Relaxed point defects in BaRh2Se4 (Pmmn)

Each is one defect in a periodic cell, named by the atoms that it adds and removes. Nearby atoms may have rearranged, and its site needn't be the most stable one. Unless it was free, the lattice is the bulk crystal's, which may come from another functional.

One interstitial Rh atom (Ba8Rh17Se32, charge +2, atomic moments summing to 0.8 μB), loosely relaxed in r2SCAN+rVV10:
57
Lattice="-7.5056 0 6.529 -7.5056 0 -6.529 0 -14.358 0" pbc="T T T"
Se -7.526 -8.402 -4.362
Se -7.577 -12.801 -3.78
Ba -9.407 -3.588 -3.409
Rh -9.389 -7.096 -3.338
Rh -5.664 -7.167 -3.232
Rh -9.348 -0.009 -3.246
Rh -5.62 -14.254 -3.048
Ba -5.479 -10.605 -2.924
Se -11.3 -5.921 -2.208
Se -7.522 -5.879 -2.193
Se -3.809 -5.907 -2.179
Se -3.762 -1.271 -2.119
Se -11.253 -1.223 -2.1
Se -7.464 -1.249 -2.119
Se -1.772 -13.195 -1.2
Se -12.908 -12.855 -1.156
Se -9.397 -8.369 -1.219
Se -1.94 -8.392 -1.197
Se -9.304 -13.114 -1.08
Se -13.175 -8.484 -1.052
Se -5.67 -8.337 -0.955
Se -5.555 -13.089 -0.857
Ba -13.181 -3.663 -0.922
Ba -5.652 -3.639 -0.858
Rh -11.207 -14.262 0.035
Rh -11.306 -7.165 -0.045
Rh -7.551 -7.092 -0.009
Rh -3.777 -7.098 0.001
Rh -7.46 -0.029 0.057
Rh -3.675 -0.011 0.068
Ba -1.785 -10.739 0.833
Ba -9.421 -10.623 0.863
Se -9.461 -5.872 0.957
Se -1.864 -5.849 0.974
Se -9.396 -1.29 0.974
Se -1.721 -1.188 1.035
Rh -13.433 -13.105 1.102
Se -13.176 -5.933 1.149
Se -5.658 -5.873 1.208
Se -5.547 -1.255 1.22
Se -13.1 -1.196 1.194
Se -11.296 -8.364 2.135
Se -3.726 -8.368 2.129
Se -7.57 -8.349 2.136
Se -7.542 -13.143 2.195
Se -3.708 -13.103 2.217
Se -11.189 -12.976 2.316
Ba -9.527 -3.658 3.072
Ba -5.652 -10.647 3.16
Rh -9.438 -7.11 3.195
Rh -9.382 -0.11 3.208
Rh -5.658 -7.196 3.283
Rh -5.666 -0.014 3.344
Se -7.516 -1.429 4.104
Se -7.539 -5.932 4.335
Rh -7.446 -0.279 6.214
Rh -7.534 -7.177 6.503

Se in place of one Ba atom (Ba7Rh16Se33, charge -2), loosely relaxed in r2SCAN+rVV10:
56
Lattice="-7.5056 0 6.529 -7.5056 0 -6.529 0 -14.358 0" pbc="T T T"
Se -7.51 -13.092 -4.387
Se -7.499 -8.439 -4.388
Ba -9.419 -3.588 -3.462
Rh -5.637 -14.332 -3.273
Rh -9.343 -7.164 -3.336
Rh -5.623 -7.203 -3.27
Rh -9.355 -0.01 -3.336
Ba -5.625 -10.768 -3.198
Se -11.262 -6 -2.207
Se -7.47 -5.917 -2.193
Se -3.776 -5.925 -2.188
Se -7.482 -1.258 -2.192
Se -3.791 -1.256 -2.192
Se -11.271 -1.179 -2.212
Se -9.384 -13.063 -1.233
Se -1.881 -13.054 -1.24
Se -9.368 -8.473 -1.235
Se -1.866 -8.48 -1.238
Se -5.638 -13.063 -1.081
Se -5.625 -8.475 -1.078
Ba -13.13 -3.589 -1.115
Se -13.138 -12.991 -1.005
Se -13.126 -8.546 -1.004
Rh -7.538 -14.316 -0.06
Rh -3.731 -14.306 -0.063
Rh -7.524 -7.218 -0.06
Rh -3.718 -7.233 -0.06
Rh -11.265 -14.308 -0.045
Rh -11.252 -7.233 -0.043
Ba -9.423 -10.768 0.862
Ba -1.836 -10.769 0.859
Se -9.393 -5.933 0.962
Se -1.855 -5.94 0.958
Se -9.405 -1.246 0.962
Se -1.868 -1.236 0.959
Se -5.615 -6.108 1.107
Se -13.127 -5.933 1.084
Se -13.143 -1.247 1.082
Se -5.628 -1.069 1.105
Se -5.607 -3.59 1.481
Se -11.264 -13.099 2.139
Se -7.539 -13.054 2.124
Se -3.729 -13.049 2.124
Se -7.528 -8.483 2.121
Se -3.718 -8.489 2.129
Se -11.252 -8.439 2.144
Ba -9.358 -3.589 3.086
Rh -9.405 -7.165 3.193
Rh -9.421 -0.014 3.193
Rh -5.633 -14.247 3.252
Ba -5.634 -10.77 3.338
Rh -5.622 -7.291 3.253
Se -7.487 -5.997 4.318
Se -7.5 -1.179 4.321
Rh -7.509 -14.303 6.487
Rh -7.496 -7.23 6.485

Se in place of one Ba atom (Ba7Rh16Se33, charge -4), relaxed in r2SCAN+rVV10:
56
Lattice="-7.5056 0 6.529 -7.5056 0 -6.529 0 -14.358 0" pbc="T T T"
Rh -7.496 -7.063 -6.463
Rh -7.506 -0.116 -6.465
Se -7.49 -13.232 -4.278
Se -7.481 -8.305 -4.276
Rh -9.382 -7.101 -3.256
Ba -9.373 -3.589 -3.338
Rh -9.39 -0.078 -3.259
Rh -5.622 -7.124 -3.16
Rh -5.63 -0.054 -3.162
Se -7.524 -5.892 -2.102
Se -3.722 -5.893 -2.1
Se -11.283 -5.849 -2.145
Se -11.291 -1.33 -2.149
Se -7.531 -1.285 -2.102
Se -3.729 -1.285 -2.105
Se -9.436 -13.13 -1.107
Se -5.629 -13.051 -1.052
Se -1.828 -13.129 -1.107
Se -9.425 -8.406 -1.102
Se -1.818 -8.407 -1.105
Se -13.136 -13.284 -0.987
Se -5.621 -8.485 -1.05
Se -13.126 -8.255 -0.985
Ba -5.627 -3.589 -0.961
Ba -13.131 -3.589 -0.893
Rh -7.497 -14.341 0.023
Rh -3.766 -14.344 0.023
Rh -7.487 -7.193 0.025
Rh -3.758 -7.193 0.026
Rh -11.254 -7.063 0.067
Rh -11.262 -0.116 0.065
Se -13.141 -10.769 0.559
Ba -9.812 -10.769 1
Ba -1.444 -10.767 0.999
Se -5.621 -5.908 1.101
Se -1.911 -5.851 1.067
Se -9.332 -5.849 1.068
Se -9.34 -1.33 1.066
Se -5.633 -1.269 1.098
Se -1.921 -1.33 1.065
Se -13.129 -5.788 1.26
Se -13.139 -1.39 1.259
Se -7.53 -13.084 2.204
Se -3.731 -13.087 2.202
Se -3.723 -8.45 2.206
Se -7.523 -8.45 2.204
Se -11.277 -13.23 2.25
Se -11.269 -8.306 2.253
Ba -9.385 -3.589 3.192
Rh -9.37 -7.1 3.273
Rh -5.623 -7.123 3.326
Rh -9.378 -0.077 3.27
Rh -5.63 -0.056 3.323
Ba -5.627 -10.768 3.699
Se -7.47 -5.85 4.38
Se -7.476 -1.329 4.379

Se in place of one Ba atom (Ba7Rh16Se33, charge -1, atomic moments summing to 0.8 μB), loosely relaxed in r2SCAN+rVV10:
56
Lattice="-7.5056 0 6.529 -7.5056 0 -6.529 0 -14.358 0" pbc="T T T"
Se -7.508 -13.09 -4.394
Se -7.501 -8.445 -4.396
Ba -9.393 -3.589 -3.438
Rh -5.634 -14.329 -3.276
Rh -9.339 -7.156 -3.339
Rh -5.625 -7.207 -3.276
Rh -9.346 -0.022 -3.339
Ba -5.629 -10.768 -3.163
Se -11.248 -5.977 -2.2
Se -7.461 -5.908 -2.21
Se -3.791 -5.913 -2.207
Se -7.469 -1.268 -2.209
Se -3.799 -1.265 -2.207
Se -11.256 -1.201 -2.202
Se -9.36 -13.08 -1.231
Se -1.901 -13.075 -1.234
Se -9.351 -8.456 -1.231
Se -1.891 -8.462 -1.235
Se -5.636 -13.094 -1.068
Se -13.136 -13.02 -1.069
Se -13.128 -8.516 -1.07
Se -5.626 -8.443 -1.068
Ba -13.134 -3.589 -1.043
Rh -11.263 -14.302 -0.052
Rh -11.255 -7.236 -0.052
Rh -7.534 -7.17 -0.068
Rh -3.714 -7.178 -0.068
Rh -7.543 -0.009 -0.067
Rh -3.724 0 -0.068
Ba -9.407 -10.768 0.868
Ba -1.852 -10.768 0.867
Se -9.415 -5.923 0.962
Se -1.835 -5.929 0.959
Se -9.424 -1.257 0.963
Se -1.844 -1.248 0.959
Se -5.619 -6.051 1.06
Se -13.13 -5.957 1.082
Se -13.139 -1.222 1.082
Se -5.627 -1.127 1.062
Se -5.583 -3.59 1.747
Se -11.262 -13.092 2.136
Se -7.534 -13.095 2.12
Se -3.732 -13.09 2.121
Se -11.255 -8.445 2.137
Se -7.527 -8.441 2.118
Se -3.724 -8.445 2.122
Ba -9.383 -3.589 3.105
Rh -5.632 -14.319 3.239
Rh -9.417 -7.154 3.19
Rh -5.623 -7.217 3.238
Rh -9.424 -0.024 3.191
Ba -5.633 -10.768 3.284
Se -7.506 -5.975 4.325
Se -7.513 -1.204 4.327
Rh -7.506 -14.3 6.475
Rh -7.498 -7.235 6.474

Se in place of one Ba atom (Ba7Rh16Se33, charge -3, atomic moments summing to 0.8 μB), loosely relaxed in r2SCAN+rVV10:
56
Lattice="-7.5056 0 6.529 -7.5056 0 -6.529 0 -14.358 0" pbc="T T T"
Se -7.511 -13.082 -4.383
Se -7.505 -8.454 -4.382
Ba -9.444 -3.589 -3.477
Rh -5.632 -14.324 -3.273
Rh -9.352 -7.173 -3.338
Rh -5.626 -7.212 -3.272
Rh -9.359 -0.005 -3.339
Ba -5.628 -10.768 -3.194
Se -11.264 -6.011 -2.201
Se -7.482 -5.925 -2.203
Se -3.768 -5.932 -2.201
Se -7.489 -1.25 -2.202
Se -11.27 -1.168 -2.203
Se -3.776 -1.248 -2.202
Se -9.416 -13.016 -1.26
Se -1.847 -13.014 -1.264
Se -9.406 -8.519 -1.259
Se -1.837 -8.524 -1.263
Ba -13.131 -3.59 -1.156
Se -5.634 -13.052 -1.075
Se -5.626 -8.485 -1.075
Se -13.136 -12.985 -1.002
Se -13.128 -8.55 -1
Rh -7.543 -14.292 -0.067
Rh -3.723 -14.284 -0.065
Rh -3.714 -7.253 -0.065
Rh -7.534 -7.242 -0.068
Rh -11.266 -14.29 -0.044
Rh -11.257 -7.247 -0.042
Ba -9.406 -10.768 0.86
Ba -1.853 -10.768 0.86
Se -1.856 -5.95 0.952
Se -9.396 -5.944 0.955
Se -9.404 -1.234 0.954
Se -1.863 -1.227 0.951
Se -5.62 -6.108 1.096
Se -13.13 -5.936 1.082
Se -13.139 -1.242 1.081
Se -5.628 -1.07 1.095
Se -5.608 -3.59 1.755
Se -11.258 -13.083 2.146
Se -7.528 -13.045 2.116
Se -3.734 -13.042 2.121
Se -11.252 -8.455 2.149
Se -7.522 -8.491 2.114
Se -3.727 -8.494 2.124
Ba -9.33 -3.589 3.063
Rh -9.403 -7.174 3.188
Rh -9.41 -0.005 3.188
Rh -5.631 -14.235 3.25
Ba -5.632 -10.768 3.346
Rh -5.625 -7.301 3.251
Se -7.492 -6.009 4.324
Se -7.497 -1.171 4.324
Rh -7.502 -14.288 6.482
Rh -7.495 -7.247 6.484

Se in place of one Rh atom (Ba8Rh15Se33, charge +1), loosely relaxed in r2SCAN+rVV10:
56
Lattice="-7.5056 0 6.529 -7.5056 0 -6.529 0 -14.358 0" pbc="T T T"
Se -7.497 -8.443 -4.36
Se -7.549 -13.049 -4.251
Ba -9.353 -3.642 -3.361
Rh -9.369 -7.168 -3.311
Rh -9.399 -0.056 -3.295
Rh -5.636 -14.336 -3.221
Rh -5.619 -7.24 -3.221
Ba -5.565 -10.745 -3.133
Se -11.249 -5.968 -2.181
Se -7.478 -5.967 -2.175
Se -3.778 -5.956 -2.157
Se -11.272 -1.269 -2.184
Se -7.498 -1.265 -2.163
Se -3.788 -1.246 -2.17
Se -9.386 -13.153 -1.169
Se -1.965 -13.017 -1.227
Se -9.372 -8.44 -1.183
Se -1.876 -8.429 -1.192
Se -5.662 -13.089 -1.022
Se -13.035 -13.024 -1.029
Se -13.131 -8.474 -1.006
Se -5.625 -8.476 -0.988
Ba -13.103 -3.701 -0.921
Ba -5.641 -3.626 -0.872
Rh -3.783 -14.343 -0.007
Rh -15.007 -7.194 0
Rh -11.252 -7.193 -0.006
Rh -7.503 -7.187 0
Rh -3.749 -7.191 0.01
Rh -11.242 -0.041 0.002
Rh -7.513 -0.015 0.003
Se -0.007 -0.005 0.001
Ba -9.381 -10.755 0.873
Ba -1.899 -10.682 0.917
Se -9.382 -5.898 0.99
Se -1.869 -5.912 1.005
Se -1.984 -1.35 1.025
Se -9.369 -1.301 1.024
Se -13.129 -5.955 1.188
Se -5.628 -5.94 1.184
Se -13.076 -1.353 1.218
Se -5.636 -1.235 1.172
Se -11.237 -13.141 2.167
Se -7.526 -13.119 2.165
Se -3.746 -13.112 2.177
Se -11.23 -8.425 2.162
Se -7.532 -8.41 2.171
Se -3.754 -8.42 2.183
Ba -9.442 -3.637 3.142
Rh -9.388 -7.138 3.221
Rh -9.39 -0.047 3.221
Rh -5.619 -14.322 3.292
Rh -5.635 -7.217 3.31
Ba -5.666 -10.74 3.356
Se -7.468 -1.324 4.258
Se -7.506 -5.943 4.361

Se in place of one Rh atom (Ba8Rh15Se33, charge -1), loosely relaxed in r2SCAN+rVV10:
56
Lattice="-7.5056 0 6.529 -7.5056 0 -6.529 0 -14.358 0" pbc="T T T"
Se -7.524 -8.46 -4.359
Se -7.441 -13.129 -4.289
Ba -9.332 -3.597 -3.442
Rh -9.399 -7.166 -3.298
Rh -9.372 -0.047 -3.31
Rh -5.64 -7.238 -3.232
Rh -5.573 -0.042 -3.19
Ba -5.468 -10.805 -3.146
Se -7.497 -5.959 -2.174
Se -11.284 -5.912 -2.18
Se -11.25 -1.319 -2.241
Se -7.486 -1.281 -2.169
Se -3.8 -5.967 -2.145
Se -3.728 -1.162 -2.065
Se -2.41 -12.622 -1.55
Se -9.393 -13.166 -1.172
Se -9.403 -8.442 -1.164
Se -1.884 -8.448 -1.161
Se -12.984 -13.132 -0.966
Se -5.717 -13.029 -1.033
Se -5.651 -8.493 -1.01
Se -13.139 -8.444 -1.002
Ba -5.643 -3.573 -0.89
Ba -13.201 -3.504 -0.877
Rh -3.807 -14.198 -0.006
Rh -11.262 -7.161 -0.008
Rh -7.516 -7.197 -0.002
Rh -3.775 -7.213 0.01
Rh -0.013 -7.188 -0.001
Rh -11.171 -0.176 0.007
Rh -7.496 -0.008 -0.008
Ba -1.832 -10.859 0.891
Ba -9.362 -10.809 0.887
Se -9.376 -5.897 1.011
Se -1.898 -5.933 1.009
Se -9.264 -1.346 1.028
Se -2.019 -1.269 0.969
Se -13.155 -5.929 1.166
Se -5.642 -5.942 1.167
Se -5.597 -1.205 1.159
Se -12.551 -1.767 1.561
Se -11.266 -13.205 2.065
Se -11.231 -8.412 2.144
Se -7.502 -13.1 2.156
Se -3.757 -8.46 2.185
Se -7.535 -8.425 2.182
Se -3.749 -13.064 2.251
Ba -9.57 -3.576 3.132
Rh -9.418 -14.334 3.182
Rh -9.392 -7.143 3.239
Rh -5.625 -14.339 3.309
Rh -5.641 -7.211 3.307
Ba -5.679 -10.789 3.46
Se -7.565 -1.269 4.256
Se -7.512 -5.91 4.363
Se -7.495 -0.046 6.52

Se in place of one Rh atom (Ba8Rh15Se33, charge -3), loosely relaxed in r2SCAN+rVV10:
56
Lattice="-7.5056 0 6.529 -7.5056 0 -6.529 0 -14.358 0" pbc="T T T"
Rh -7.552 -14.33 -6.45
Se -7.785 -12.884 -4.416
Se -7.552 -8.506 -4.437
Se -5.623 -3.165 -4.379
Rh -9.358 -7.129 -3.352
Ba -9.174 -3.505 -3.375
Rh -5.624 -7.301 -3.309
Ba -5.636 -11.002 -3.171
Rh -9.394 0.001 -3.213
Se -7.424 -5.983 -2.224
Se -3.822 -5.986 -2.222
Se -11.221 -5.853 -2.185
Se -11.244 -1.278 -2.089
Se -7.531 -1.156 -1.991
Se -3.736 -1.158 -1.995
Se -9.328 -8.442 -1.263
Se -1.909 -8.445 -1.263
Se -9.404 -13.062 -1.122
Se -1.867 -13.065 -1.123
Se -5.622 -8.512 -1.068
Se -13.126 -8.435 -1.093
Ba -5.628 -3.395 -0.968
Se -13.143 -13.06 -0.916
Ba -13.135 -3.476 -0.858
Se -5.635 -12.544 -0.466
Rh -11.219 -7.228 -0.061
Rh -7.477 -7.188 -0.051
Rh -3.764 -7.193 -0.05
Rh -11.226 -14.327 0.079
Rh -7.504 -14.19 0.132
Rh -3.769 -14.189 0.127
Ba -9.083 -10.713 0.82
Ba -2.184 -10.715 0.814
Se -13.126 -6.091 1.044
Se -9.368 -5.885 0.961
Se -1.878 -5.884 0.959
Se -5.619 -5.875 1.082
Se -9.323 -1.213 1.066
Se -1.952 -1.215 1.065
Se -5.637 -1.135 1.236
Se -13.14 -0.818 1.489
Se -10.993 -12.88 2.115
Se -11.201 -8.506 2.1
Se -7.46 -8.347 2.174
Se -3.784 -8.346 2.178
Se -3.74 -13.082 2.349
Se -7.53 -13.077 2.352
Rh -9.391 -7.129 3.179
Ba -9.594 -3.505 3.152
Rh -9.383 -14.355 3.314
Rh -5.622 -7.101 3.272
Rh -5.636 -14.319 3.413
Ba -5.63 -10.779 3.402
Se -7.529 -5.85 4.34
Se -7.534 -1.28 4.44
Rh -7.529 -7.224 6.465

Se in place of one Rh atom (Ba8Rh15Se33, charge -5), loosely relaxed in r2SCAN+rVV10:
56
Lattice="-7.5056 0 6.529 -7.5056 0 -6.529 0 -14.358 0" pbc="T T T"
Rh -7.49 -14.266 -6.513
Se -7.648 -12.925 -4.439
Se -7.539 -8.461 -4.413
Se -6.34 -3.553 -4.132
Rh -9.33 -14.332 -3.251
Rh -5.623 -7.266 -3.268
Rh -9.366 -7.13 -3.326
Ba -9.344 -3.488 -3.305
Ba -5.692 -10.965 -3.096
Se -3.793 -5.939 -2.212
Se -7.463 -5.992 -2.146
Se -11.258 -5.916 -2.14
Se -11.238 -1.151 -2.07
Se -3.673 -1.245 -2.037
Se -7.494 -1.133 -1.993
Se -9.277 -8.548 -1.303
Se -1.892 -13.042 -1.151
Se -9.22 -12.891 -1.247
Se -1.906 -8.411 -1.2
Se -13.168 -8.488 -1.065
Se -13.137 -12.935 -0.968
Se -5.602 -8.486 -1.042
Ba -5.642 -3.409 -1.015
Ba -13.19 -3.468 -0.686
Se -5.548 -12.587 -0.485
Rh -11.188 -14.099 0.02
Rh -11.227 -7.342 -0.043
Rh -7.499 -7.261 -0.027
Rh -3.758 -7.15 -0.027
Rh -3.719 -14.242 0.107
Rh -7.468 -14.144 0.099
Ba -2.055 -10.751 0.847
Ba -9.228 -10.744 0.87
Se -9.404 -5.954 0.964
Se -1.882 -5.846 0.993
Se -1.866 -1.224 1.042
Se -9.351 -1.113 1.006
Se -13.054 -6.098 1.065
Se -5.663 -5.885 1.115
Se -13.012 -0.981 1.122
Se -5.627 -1.149 1.235
Se -11.094 -12.867 2.194
Se -11.238 -8.529 2.168
Se -7.496 -8.435 2.233
Se -3.767 -8.358 2.162
Se -3.686 -13.078 2.287
Se -7.53 -13.001 2.336
Ba -9.486 -3.481 3.064
Rh -9.4 -7.148 3.209
Rh -9.38 -14.326 3.282
Ba -5.576 -10.762 3.322
Rh -5.638 -7.156 3.29
Rh -5.61 -14.245 3.376
Se -7.523 -5.859 4.335
Se -7.483 -1.227 4.375
Rh -7.515 -7.186 6.495

Se in place of one Rh atom (Ba8Rh15Se33, charge -2, atomic moments summing to 0.8 μB), loosely relaxed in r2SCAN+rVV10:
56
Lattice="-7.5056 0 6.529 -7.5056 0 -6.529 0 -14.358 0" pbc="T T T"
Rh -7.556 -14.316 -6.467
Se -7.775 -12.876 -4.435
Se -7.549 -8.503 -4.433
Se -5.61 -3.138 -4.385
Rh -9.36 -7.128 -3.355
Ba -9.164 -3.527 -3.392
Rh -5.625 -7.297 -3.308
Rh -9.34 -0.003 -3.215
Ba -5.636 -10.973 -3.15
Se -7.431 -5.987 -2.224
Se -3.818 -5.99 -2.223
Se -11.221 -5.86 -2.186
Se -11.225 -1.282 -2.087
Se -7.474 -1.112 -1.982
Se -3.795 -1.111 -1.983
Se -9.333 -8.438 -1.265
Se -1.912 -8.44 -1.266
Se -9.379 -13.054 -1.127
Se -1.883 -13.058 -1.126
Se -5.626 -8.502 -1.06
Se -13.129 -8.441 -1.087
Ba -5.625 -3.481 -0.951
Se -13.14 -13.062 -0.936
Ba -13.138 -3.509 -0.878
Se -5.634 -12.537 -0.401
Rh -11.223 -7.227 -0.059
Rh -7.484 -7.185 -0.045
Rh -3.766 -7.19 -0.046
Rh -11.217 -14.309 0.065
Rh -7.485 -14.198 0.125
Rh -3.777 -14.194 0.13
Ba -9.091 -10.684 0.826
Ba -2.172 -10.686 0.824
Se -13.13 -6.088 1.048
Se -9.374 -5.882 0.959
Se -1.878 -5.883 0.957
Se -5.623 -5.884 1.102
Se -9.337 -1.209 1.058
Se -1.933 -1.213 1.057
Se -5.632 -1.161 1.23
Se -13.138 -0.802 1.467
Se -10.997 -12.87 2.099
Se -11.209 -8.504 2.101
Se -7.463 -8.344 2.177
Se -3.786 -8.344 2.181
Se -7.541 -13.112 2.362
Se -3.725 -13.113 2.364
Ba -9.604 -3.524 3.139
Rh -9.395 -7.13 3.173
Rh -5.625 -7.109 3.282
Rh -9.43 0 3.312
Rh -5.635 -14.338 3.41
Ba -5.63 -10.771 3.388
Se -7.537 -5.859 4.339
Se -7.549 -1.286 4.439
Rh -7.531 -7.225 6.466

Se in place of one Rh atom (Ba8Rh15Se33, charge -4, atomic moments summing to 0.8 μB), loosely relaxed in r2SCAN+rVV10:
56
Lattice="-7.5056 0 6.529 -7.5056 0 -6.529 0 -14.358 0" pbc="T T T"
Rh -7.553 -14.274 -6.479
Se -7.734 -12.884 -4.417
Se -7.535 -8.495 -4.424
Se -5.909 -3.342 -4.211
Ba -9.179 -3.492 -3.381
Rh -5.615 -7.281 -3.298
Rh -9.353 -7.132 -3.342
Rh -9.375 -14.335 -3.234
Ba -5.638 -10.989 -3.142
Se -7.429 -5.982 -2.199
Se -3.806 -5.969 -2.207
Se -11.227 -5.87 -2.172
Se -11.234 -1.243 -2.115
Se -3.732 -1.191 -2.019
Se -7.515 -1.127 -1.992
Se -9.293 -8.483 -1.277
Se -9.35 -12.992 -1.173
Se -1.917 -13.028 -1.164
Se -1.905 -8.444 -1.249
Se -13.126 -8.464 -1.077
Se -5.613 -8.498 -1.06
Ba -5.641 -3.398 -0.957
Se -13.133 -13.017 -0.935
Ba -13.116 -3.41 -0.742
Se -5.63 -12.567 -0.479
Rh -11.209 -7.271 -0.056
Rh -11.217 -14.273 0.046
Rh -7.477 -7.21 -0.037
Rh -3.754 -7.19 -0.042
Rh -7.51 -14.171 0.12
Rh -3.769 -14.199 0.11
Ba -9.148 -10.724 0.845
Ba -2.126 -10.726 0.827
Se -13.094 -6.1 1.032
Se -9.375 -5.9 0.965
Se -1.873 -5.882 0.968
Se -9.338 -1.2 1.042
Se -1.931 -1.197 1.048
Se -5.62 -5.884 1.104
Se -5.647 -1.132 1.232
Se -13.149 -0.915 1.308
Se -11.048 -12.903 2.132
Se -11.205 -8.506 2.129
Se -7.467 -8.381 2.201
Se -3.771 -8.363 2.178
Se -3.732 -13.072 2.317
Se -7.541 -13.048 2.351
Ba -9.557 -3.501 3.142
Rh -9.383 -7.13 3.195
Rh -9.392 -14.354 3.295
Rh -5.617 -7.129 3.285
Rh -5.633 -14.294 3.397
Ba -5.613 -10.777 3.372
Se -7.505 -5.85 4.349
Se -7.523 -1.257 4.423
Rh -7.516 -7.223 6.476

Se in place of one Rh atom (Ba8Rh15Se33, charge +2, atomic moments summing to 0.8 μB), loosely relaxed in r2SCAN+rVV10:
56
Lattice="-7.5056 0 6.529 -7.5056 0 -6.529 0 -14.358 0" pbc="T T T"
Se -7.493 -8.439 -4.36
Se -7.551 -13.055 -4.24
Ba -9.353 -3.643 -3.373
Rh -9.368 -7.164 -3.319
Rh -9.397 -0.058 -3.298
Rh -5.646 -14.341 -3.227
Rh -5.617 -7.238 -3.215
Ba -5.557 -10.744 -3.124
Se -11.249 -5.972 -2.185
Se -7.481 -5.969 -2.175
Se -3.776 -5.957 -2.156
Se -11.272 -1.272 -2.184
Se -7.5 -1.273 -2.165
Se -3.789 -1.248 -2.172
Se -9.385 -13.167 -1.163
Se -1.973 -13.026 -1.228
Se -9.372 -8.43 -1.186
Se -1.878 -8.422 -1.192
Se -5.661 -13.106 -1.021
Se -13.027 -13.039 -1.037
Se -13.13 -8.478 -1.004
Se -5.628 -8.472 -0.986
Ba -13.102 -3.707 -0.92
Ba -5.644 -3.633 -0.871
Se -0.005 -14.351 0.001
Rh -3.771 -14.344 -0.007
Rh -15.006 -7.193 -0.002
Rh -11.251 -7.191 -0.01
Rh -7.502 -7.181 0
Rh -3.755 -7.185 0.009
Rh -11.253 -0.049 0.005
Rh -7.512 -0.028 0.003
Ba -9.383 -10.753 0.865
Ba -1.9 -10.675 0.921
Se -9.385 -5.896 0.989
Se -1.868 -5.912 0.999
Se -9.372 -1.298 1.031
Se -1.964 -1.325 1.023
Se -13.129 -5.965 1.187
Se -5.63 -5.944 1.19
Se -13.094 -1.332 1.207
Se -5.629 -1.238 1.175
Se -11.237 -13.147 2.169
Se -7.525 -13.123 2.161
Se -3.745 -13.113 2.177
Se -11.23 -8.418 2.16
Se -7.535 -8.406 2.167
Se -3.756 -8.413 2.179
Rh -9.389 -7.133 3.215
Ba -9.433 -3.637 3.151
Rh -9.383 -0.047 3.229
Rh -5.62 -14.323 3.298
Ba -5.671 -10.736 3.35
Rh -5.639 -7.219 3.315
Se -7.467 -1.303 4.273
Se -7.506 -5.947 4.364

Ba in place of one Se atom (Ba9Rh16Se31, charge +2), relaxed in r2SCAN+rVV10:
56
Lattice="-7.5056 0 6.529 -7.5056 0 -6.529 0 -14.358 0" pbc="T T T"
Ba -7.536 -10.905 -6.356
Se -7.574 -8.397 -4.398
Ba -9.442 -3.626 -3.414
Rh -9.377 -0.077 -3.401
Rh -5.813 -14.315 -3.302
Rh -9.439 -7.166 -3.329
Rh -5.704 -7.246 -3.24
Ba -7.738 -10.897 -2.433
Se -3.901 -1.2 -2.268
Se -11.346 -5.991 -2.187
Se -7.558 -5.952 -2.159
Se -3.808 -6.004 -2.202
Se -11.31 -1.228 -2.227
Se -7.571 -1.244 -2.213
Ba -3.765 -10.805 -1.957
Se -9.515 -13.13 -1.221
Se -9.486 -8.482 -1.187
Se -13.197 -13.102 -1.089
Se -5.78 -13.061 -1.068
Se -1.907 -13.138 -1.076
Se -13.183 -8.527 -1.09
Se -5.751 -8.539 -1.057
Se -1.848 -8.49 -1.101
Ba -13.231 -3.577 -0.938
Ba -5.668 -3.619 -0.929
Rh -3.847 -0.023 -0.064
Rh -7.619 -14.347 -0.024
Rh -11.335 -7.251 -0.004
Rh -7.589 -7.259 -0.009
Rh -3.805 -7.259 -0.034
Rh -0.064 -0.072 0.018
Rh -11.358 -0.014 -0.034
Ba -9.573 -10.816 0.947
Se -9.457 -6.01 1.03
Se -1.948 -5.946 0.97
Se -1.945 -1.278 0.972
Se -9.487 -1.231 1.022
Se -13.162 -5.965 1.145
Se -5.682 -6.033 1.117
Se -5.725 -1.222 1.112
Se -13.242 -1.225 1.162
Se -11.456 -13.056 2.132
Se -3.694 -13.145 2.062
Se -7.571 -8.529 2.145
Se -3.707 -8.467 2.103
Se -7.593 -13.087 2.151
Se -11.384 -8.512 2.171
Ba -5.483 -10.816 3.122
Ba -9.477 -3.616 3.105
Rh -9.498 -14.327 3.218
Rh -5.67 -14.33 3.238
Rh -9.445 -7.269 3.216
Rh -5.66 -7.29 3.233
Se -7.545 -5.996 4.289
Se -7.588 -1.207 4.293
Rh -7.524 -7.188 6.496

Ba in place of one Se atom (Ba9Rh16Se31, charge +4), loosely relaxed in r2SCAN+rVV10:
56
Lattice="-7.5056 0 6.529 -7.5056 0 -6.529 0 -14.358 0" pbc="T T T"
Rh -7.534 -7.268 -6.48
Se -7.571 -8.493 -4.281
Ba -9.401 -3.671 -3.448
Rh -9.469 -0.142 -3.367
Rh -5.726 -14.27 -3.26
Rh -9.456 -7.189 -3.31
Rh -5.668 -7.347 -3.207
Se -11.312 -5.951 -2.164
Se -7.529 -6.032 -2.184
Se -11.316 -1.266 -2.178
Se -7.542 -1.208 -2.24
Se -3.902 -1.142 -2.209
Ba -3.849 -10.804 -2.051
Se -3.828 -6.076 -2.144
Se -9.462 -13.186 -1.303
Se -9.489 -8.432 -1.204
Se -13.248 -13.159 -1.051
Se -5.841 -13.04 -1.066
Se -13.17 -8.445 -1.108
Se -1.878 -13.077 -1.017
Se -5.774 -8.582 -1.005
Se -1.856 -8.581 -1.04
Ba -5.697 -3.659 -0.926
Ba -13.217 -3.68 -0.839
Rh -3.879 -14.339 -0.044
Rh -3.838 -7.308 0.007
Rh -11.307 -7.215 0.001
Rh -7.587 -7.239 0.001
Rh -0.077 -0.097 0.02
Rh -11.339 -0.031 -0.037
Rh -7.626 -0.032 -0.03
Ba -8.958 -10.825 0.596
Ba -13.186 -10.711 0.975
Se -1.944 -6.002 0.98
Se -9.485 -1.269 1.046
Se -1.996 -1.301 0.951
Se -9.441 -5.993 1.071
Se -5.683 -6.002 1.134
Se -5.737 -1.271 1.118
Se -13.192 -6.023 1.219
Se -13.209 -1.214 1.186
Ba -1.996 -10.834 1.461
Se -11.289 -13.058 2.106
Se -11.219 -8.54 2.139
Se -7.575 -13.205 2.183
Se -3.859 -13.234 2.173
Se -7.555 -8.433 2.185
Se -3.852 -8.443 2.2
Ba -9.529 -3.658 3.163
Ba -5.73 -10.817 3.31
Rh -9.423 -7.262 3.277
Rh -5.7 -7.196 3.284
Rh -5.733 -0.085 3.299
Rh -9.465 -0.02 3.264
Se -7.59 -5.988 4.399
Se -7.625 -1.244 4.39
